Relaxed surfaces of InAlSi2LiN5 (P21)

Miller indices refer to the conventional cell with roughly a = 5.5 Å, b = 5.0 Å, c = 8.4 Å, beta = 109.1°. A slab's termination, or an adsorbate's site, needn't be the most stable one. Unless it was free, the lattice is the bulk crystal's, which may come from another functional.

A (10-1) slab (4 Al, 4 In, 4 Li, 20 N and 8 Si atoms), relaxed in r2SCAN:
40
Lattice="5.0108 0 0 0 8.158 0 0 0 24.2643" pbc="T T F"
In 2.454 6.298 7.28
N 0.364 6.47 7.351
N 3.182 4.394 7.787
Al 4.909 4.819 8.024
Li 2.488 1.23 8.436
N 0.457 1.102 8.528
Si 4.994 7.653 8.657
N 3.246 7.525 8.783
N 0.797 3.807 9.237
Si 2.544 3.982 9.352
Si 0.033 2.269 9.671
N 3.294 2.515 9.892
N 0.735 6.918 10.072
Si 2.471 6.936 10.244
N 2.957 5.265 10.493
Li 0.051 5.128 10.763
N 0.644 1.905 11.318
Al 2.526 1.658 11.402
N 2.899 7.989 11.542
In 0.043 7.988 11.776
In 2.548 4.65 12.488
N 0.394 4.648 12.723
N 3.149 2.575 12.946
Al 0.021 2.821 12.863
Li 2.557 7.51 13.501
N 0.452 7.373 13.772
Si 4.976 5.702 14.02
N 3.241 5.72 14.192
N 0.789 1.965 14.372
Si 2.538 2.211 14.593
Si 0.038 0.498 14.913
N 3.302 0.673 15.027
N 0.741 5.113 15.481
Si 2.489 4.985 15.607
N 2.962 3.378 15.737
Li 4.993 3.25 15.828
Al 2.404 7.819 16.24
N 0.676 0.086 16.477
N 2.869 6.168 16.914
In 4.96 6.339 16.984

A (100) slab (4 Al, 4 In, 4 Li, 20 N and 8 Si atoms), relaxed in r2SCAN:
40
Lattice="5.0108 0 0 0 8.2142 0 0 0 24.0035" pbc="T T F"
Li 2.446 0.182 7.151
N 0.446 0.02 7.366
N 3.278 2.001 7.569
Si 4.824 1.487 7.815
In 2.537 5.061 8.107
N 0.415 5.298 8.212
Si 5.01 6.994 8.471
N 3.253 6.991 8.609
N 0.659 2.362 9.057
Al 2.532 2.202 9.232
Al 0.026 4.062 9.58
N 3.165 3.902 9.856
N 0.744 7.389 10.015
Si 2.477 7.463 10.108
N 2.907 0.878 10.531
In 0.047 1.016 10.781
N 0.788 4.37 11.312
Si 2.533 4.623 11.327
N 2.96 6.313 11.351
Li 0.047 6.339 11.585
Li 2.553 1.875 12.419
N 0.455 1.901 12.652
Si 0.028 3.592 12.676
N 3.293 3.844 12.691
In 2.552 7.198 13.223
N 0.401 7.336 13.473
Si 4.982 0.751 13.896
N 3.249 0.825 13.989
N 0.659 4.312 14.147
Al 2.532 4.152 14.423
Al 0.026 6.012 14.771
N 3.164 5.852 14.947
N 0.747 1.223 15.395
Si 2.505 1.22 15.533
N 2.921 2.916 15.792
In 0.032 3.153 15.896
Si 2.319 6.728 16.189
N 0.772 6.213 16.434
N 2.952 8.195 16.638
Li 4.951 8.032 16.853

A (20-1) slab (8 Al, 8 In, 8 Li, 40 N and 16 Si atoms), relaxed in r2SCAN:
80
Lattice="5.0108 0 0 0 15.3988 0 0 0 26.5569" pbc="T T F"
In 2.461 6.131 7.359
N 0.366 6.309 7.362
Li 2.427 9.576 7.433
N 0.43 9.35 7.548
Si 4.985 7.839 8.202
N 3.238 7.798 8.37
N 3.261 11.143 8.415
N 3.187 4.498 8.455
Al 4.918 4.956 8.539
Si 4.808 10.578 8.475
N 0.731 7.63 9.778
N 0.647 10.949 9.934
In 2.537 13.785 9.901
N 0.804 4.4 10.015
Si 2.47 7.689 9.953
Li 2.499 1.683 10.115
Si 2.55 4.605 10.074
Al 2.52 10.754 10.055
N 0.418 13.977 10.089
N 0.465 1.605 10.259
N 2.953 6.194 10.73
Si 0.009 0.105 10.897
Si 0.044 3.085 10.94
N 2.889 9.095 10.858
N 3.261 0.02 11.026
Li 0.063 6.136 11.041
Al 0.021 12.384 10.995
N 3.304 3.4 11.063
In 0.028 9.124 11.119
N 3.164 12.132 11.194
N 0.749 15.337 12.486
N 0.656 3.318 12.617
Si 2.478 15.388 12.588
N 0.786 12.071 12.72
Al 2.539 3.098 12.776
In 2.564 6.29 12.831
Si 2.531 12.309 12.814
Li 2.543 9.339 12.942
N 0.411 6.384 13.065
N 0.458 9.293 13.164
N 2.964 13.895 13.393
N 2.917 1.405 13.491
Li 0.038 13.848 13.615
In 0.058 1.499 13.726
Si 0.025 10.879 13.742
Al 0.034 4.691 13.781
N 3.291 11.117 13.837
N 3.161 4.471 13.94
Si 4.983 7.8 13.969
N 3.254 7.85 14.071
N 0.658 11.055 15.363
In 2.533 14.063 15.438
Li 2.569 1.653 15.516
N 0.799 4.389 15.494
N 0.756 7.769 15.531
Si 2.549 4.704 15.617
Al 2.527 10.804 15.562
Si 2.515 7.684 15.66
N 0.384 14.093 15.699
N 0.448 1.595 15.827
N 2.971 6.184 16.298
Li 5.004 6.106 16.442
Si 0.045 3.185 16.483
N 3.309 3.389 16.542
N 2.923 9.211 16.468
Al 0.015 12.434 16.502
Si 4.975 0.1 16.604
N 3.153 12.238 16.622
In 0.031 9.403 16.656
N 3.237 0.159 16.779
Al 2.413 2.833 18.018
N 0.681 3.292 18.102
N 0.756 12.045 18.142
Si 2.303 12.609 18.082
N 0.732 15.39 18.187
Si 2.48 15.349 18.355
N 2.935 13.838 19.009
Li 4.932 13.612 19.124
N 2.871 1.48 19.195
In 4.966 1.658 19.198

A (30-4) slab (14 Al, 14 In, 14 Li, 70 N and 28 Si atoms), relaxed in r2SCAN with the first 60 atoms held:
140
Lattice="5.0108 0 0 0 26.8314 0 0 0 27.2031" pbc="T T F"
N 2.938 12.46 11.736
N 2.885 6.906 11.803
N 0.728 14.179 11.8
N 0.781 19.278 11.769
N 0.643 9.013 11.942
Li 0.027 12.296 11.917
Si 2.46 14.144 11.9
In 2.524 3.463 11.957
Al 2.526 8.73 11.96
Si 0.022 17.724 12.045
Si 2.528 19.448 11.967
N 3.149 1.328 12.069
Al 0.021 1.61 12.052
In 0.018 6.877 12.054
Si 4.966 23.028 12.112
Li 2.532 24.876 12.095
N 0.38 3.434 12.209
N 3.286 17.894 12.242
N 3.233 22.993 12.212
N 0.432 24.712 12.275
N 2.938 20.46 13.332
N 0.781 0.447 13.365
N 2.885 14.907 13.399
N 0.728 22.179 13.395
N 0.643 17.013 13.538
Li 0.027 20.296 13.513
Si 2.46 22.145 13.495
Si 2.528 0.617 13.563
Al 0.021 9.611 13.648
In 2.524 11.464 13.553
Al 2.526 16.73 13.556
Si 0.022 25.724 13.64
Si 4.966 4.196 13.708
Li 2.532 6.045 13.69
N 3.149 9.328 13.665
In 0.018 14.877 13.65
N 3.233 4.162 13.808
N 0.38 11.434 13.805
N 3.286 25.894 13.838
N 0.432 5.881 13.871
N 2.938 1.629 14.928
N 0.728 3.348 14.991
N 0.781 8.447 14.961
N 2.885 22.907 14.994
Li 0.027 1.465 15.108
Si 2.46 3.313 15.091
In 2.524 19.464 15.149
N 0.643 25.013 15.134
Si 0.022 6.893 15.236
Si 2.528 8.617 15.158
Al 0.021 17.611 15.243
In 0.018 22.878 15.246
Al 2.526 24.731 15.151
Si 4.966 12.197 15.303
Li 2.532 14.045 15.286
N 3.149 17.328 15.261
N 3.286 7.063 15.434
N 3.233 12.162 15.403
N 0.38 19.435 15.4
N 0.432 13.881 15.467
In 2.494 6.225 7.161
N 3.169 4.172 7.336
N 0.371 6.285 7.354
Al 4.888 4.564 7.618
N 0.802 3.244 8.557
Si 2.557 3.474 8.762
Si 4.986 7.177 8.878
N 3.173 12.135 8.923
In 2.458 14.117 8.88
N 3.239 7.016 8.974
N 0.462 8.768 9.043
Li 2.484 8.926 8.966
N 0.368 14.259 9.006
N 3.295 1.921 9.14
Si 4.949 1.976 9.225
Al 4.903 12.499 9.232
N 2.925 4.472 10.143
N 0.718 6.182 10.129
N 0.788 11.276 10.235
N 2.856 25.669 10.191
N 0.67 0.957 10.329
Si 2.452 6.183 10.289
Al 2.552 0.624 10.377
Si 0.03 9.684 10.399
Si 2.536 11.423 10.381
In 2.482 22.225 10.41
In 4.948 25.563 10.371
Li 4.98 4.44 10.515
Si 4.995 15.163 10.527
N 3.146 20.204 10.512
N 3.287 9.875 10.639
N 3.24 15.019 10.596
Li 2.468 16.89 10.597
N 0.362 22.266 10.567
N 0.447 16.768 10.698
Al 4.899 20.481 10.753
Al 2.388 5.843 16.427
N 2.958 9.585 16.496
N 2.904 4.099 16.582
Li 4.979 9.412 16.622
N 0.733 11.325 16.605
N 0.779 16.462 16.553
N 0.649 6.162 16.653
Si 2.488 11.177 16.677
In 2.538 0.681 16.796
Si 0.027 14.917 16.825
Si 2.531 16.656 16.811
Li 2.532 22.025 16.795
N 3.142 25.325 16.836
In 0.031 4.12 16.943
Si 4.958 20.175 16.902
Al 0.011 25.61 16.858
N 0.378 0.569 17.049
N 3.289 15.064 16.963
N 3.224 20.148 17.047
N 0.447 21.852 17.027
Al 2.396 13.843 17.974
N 0.784 24.42 18.116
N 2.873 12.086 18.196
Li 4.981 17.422 18.235
N 2.959 17.574 18.158
N 0.726 19.309 18.212
In 4.962 12.216 18.327
N 0.664 14.203 18.277
Si 2.476 19.173 18.313
Si 0.028 22.893 18.394
Si 2.53 24.603 18.352
N 0.579 2.998 18.549
N 3.29 23.018 18.506
Si 0.031 1.397 18.606
Li 2.501 3.191 18.559
N 3.279 1.332 18.739
Al 2.391 21.824 19.538
Si 2.354 0.219 19.633
N 2.971 25.512 19.708
N 2.86 20.071 19.824
N 0.661 22.179 19.846
N 0.759 0.494 19.878
In 4.95 20.209 19.936
Li 4.969 25.529 19.957
